Relaxed structures: Im-3m Mo(100) on Fm-3m LaS(100)

9 cells of Mo(100) on 5 of LaS(100), with [010] along [01-3]; the film is strained by −1.8% and −1.8% in the plane and +1.3% along its normal. The learned potential PET-MAD placed the film on the substrate, for up to three pairs of terminations. DFT then relaxed up to 6 Å on each side of the interface, with the rest of the substrate held and the rest of the film rigid, and the same atoms of each slab alone.

The interface (La20Mo72S20), relaxed in r2SCAN+rVV10:
112
Lattice="4.1477 8.2953 0 -8.2953 4.1477 0 0 0 35.84" pbc="T T F"
S -0.001 0.006 6.797
S -4.149 4.153 6.797
S -0.001 4.153 6.797
S -4.149 8.301 6.797
S -0.001 8.301 6.797
La -2.076 2.08 7.044
La -6.224 6.227 7.044
La -2.076 6.227 7.044
La 2.072 6.227 7.044
La -2.076 10.375 7.044
La 0 0.004 9.842
La -4.148 4.152 9.842
La 0 4.152 9.842
La -4.148 8.3 9.842
La 0 8.3 9.842
S -2.076 2.078 9.851
S -6.223 6.226 9.851
S -2.076 6.226 9.851
S 2.072 6.226 9.851
S -2.076 10.374 9.851
La -2.073 2.074 12.817
S 0.004 4.136 12.772
S -4.136 4.151 12.771
La -6.226 6.214 12.791
La -2.066 6.217 12.788
La 2.067 6.226 12.793
S -4.147 8.296 12.791
S -0.002 8.307 12.773
S 4.137 8.292 12.774
La -2.068 10.377 12.791
S -6.186 6.233 15.66
S 2.091 6.185 15.668
S -2.091 6.254 15.651
La -4.148 8.293 15.731
S -2.104 10.345 15.662
La -4.232 4.069 15.75
La -8.204 4.22 15.754
La -0.079 4.229 15.752
La 0.076 8.2 15.751
S -2.072 2.067 16.372
Mo -5.604 5.633 18.068
Mo 1.496 5.568 18.07
Mo -1.521 6.825 18.065
Mo -2.715 10.913 18.068
Mo -0.069 2.634 18.162
Mo -2.668 4.065 18.166
Mo 2.644 8.321 18.16
Mo 0.038 9.764 18.165
Mo -4.159 8.271 18.267
Mo -7.616 4.788 19.55
Mo -4.853 3.457 19.554
Mo -0.678 4.815 19.552
Mo -3.459 6.184 19.622
Mo -6.246 7.569 19.623
Mo 0.653 7.578 19.551
Mo -2.075 8.971 19.623
Mo -4.861 10.356 19.624
Mo -2.087 2.046 19.668
Mo 0.002 2.741 21.244
Mo -2.78 4.138 21.245
Mo -5.544 5.5 21.225
Mo 1.365 5.505 21.225
Mo -1.392 6.887 21.224
Mo 2.753 8.255 21.244
Mo -0.029 9.65 21.244
Mo -2.778 11.039 21.224
Mo -4.161 8.269 21.251
Mo -2.087 2.048 22.775
Mo -4.853 3.434 22.769
Mo -7.617 4.811 22.769
Mo -0.702 4.814 22.769
Mo -3.471 6.198 22.779
Mo -6.233 7.58 22.779
Mo 0.675 7.577 22.769
Mo -2.089 8.96 22.779
Mo -4.851 10.341 22.779
Mo -0.014 2.739 24.393
Mo -2.779 4.122 24.393
Mo -5.544 5.505 24.393
Mo 1.369 5.505 24.393
Mo -1.396 6.887 24.393
Mo -4.161 8.27 24.393
Mo 2.752 8.27 24.393
Mo -0.014 9.652 24.393
Mo -2.779 11.035 24.393
Mo -2.086 2.049 25.953
Mo -4.851 3.432 25.953
Mo -7.616 4.814 25.953
Mo -0.704 4.814 25.953
Mo -3.469 6.197 25.953
Mo -6.234 7.579 25.953
Mo 0.679 7.579 25.953
Mo -2.086 8.962 25.953
Mo -4.851 10.344 25.953
Mo -0.011 2.739 27.628
Mo -2.776 4.122 27.628
Mo -5.541 5.504 27.628
Mo 1.372 5.504 27.628
Mo -1.393 6.887 27.628
Mo -4.158 8.269 27.628
Mo 2.755 8.269 27.628
Mo -0.01 9.652 27.628
Mo -2.776 11.034 27.628
Mo -2.076 2.05 29.03
Mo -4.841 3.433 29.03
Mo -7.606 4.815 29.03
Mo -0.694 4.815 29.03
Mo -3.459 6.198 29.03
Mo -6.224 7.58 29.03
Mo 0.689 7.58 29.03
Mo -2.076 8.963 29.03
Mo -4.841 10.345 29.03

The strained slab of Im-3m Mo(100) alone (Mo72), relaxed in r2SCAN+rVV10:
72
Lattice="4.1477 8.2953 0 -8.2953 4.1477 0 0 0 24" pbc="T T F"
Mo 0.065 2.515 6.571
Mo -2.788 4.119 6.64
Mo 1.354 5.5 6.64
Mo -5.616 5.732 6.572
Mo -1.467 7.116 6.571
Mo -4.081 8.046 6.572
Mo 2.681 8.498 6.572
Mo 0.061 9.427 6.572
Mo -2.789 11.032 6.64
Mo -4.856 3.43 7.997
Mo -0.708 4.813 7.997
Mo -4.856 10.343 7.996
Mo -2.099 2.076 8.053
Mo -7.61 4.785 8.054
Mo -3.463 6.168 8.054
Mo -6.247 7.606 8.054
Mo 0.685 7.55 8.054
Mo -2.099 8.989 8.055
Mo -0.019 2.745 9.653
Mo -2.782 4.122 9.694
Mo -5.545 5.499 9.653
Mo 1.366 5.504 9.693
Mo -1.397 6.881 9.653
Mo -4.166 8.275 9.653
Mo 2.751 8.264 9.653
Mo -0.019 9.658 9.653
Mo -2.782 11.035 9.693
Mo -2.09 2.048 11.231
Mo -4.855 3.431 11.211
Mo -7.62 4.813 11.231
Mo -0.708 4.813 11.212
Mo -3.473 6.196 11.231
Mo -6.238 7.578 11.231
Mo 0.675 7.578 11.231
Mo -2.09 8.961 11.231
Mo -4.856 10.343 11.211
Mo -0.017 2.739 12.832
Mo -2.782 4.122 12.832
Mo -5.547 5.505 12.832
Mo 1.366 5.504 12.832
Mo -1.399 6.887 12.832
Mo -4.164 8.27 12.832
Mo 2.748 8.27 12.832
Mo -0.017 9.652 12.832
Mo -2.782 11.035 12.832
Mo -2.089 2.049 14.393
Mo -4.854 3.432 14.393
Mo -7.62 4.814 14.393
Mo -0.707 4.814 14.393
Mo -3.472 6.197 14.393
Mo -6.237 7.579 14.393
Mo 0.676 7.579 14.393
Mo -2.089 8.962 14.393
Mo -4.854 10.344 14.393
Mo -0.014 2.739 16.068
Mo -2.779 4.122 16.068
Mo -5.544 5.504 16.068
Mo 1.369 5.504 16.068
Mo -1.396 6.887 16.068
Mo -4.161 8.269 16.068
Mo 2.751 8.269 16.068
Mo -0.014 9.652 16.068
Mo -2.779 11.034 16.068
Mo -2.079 2.05 17.469
Mo -4.845 3.432 17.469
Mo -7.61 4.815 17.469
Mo -0.697 4.815 17.469
Mo -3.462 6.197 17.469
Mo -6.227 7.58 17.469
Mo 0.686 7.58 17.469
Mo -2.079 8.963 17.469
Mo -4.845 10.345 17.469
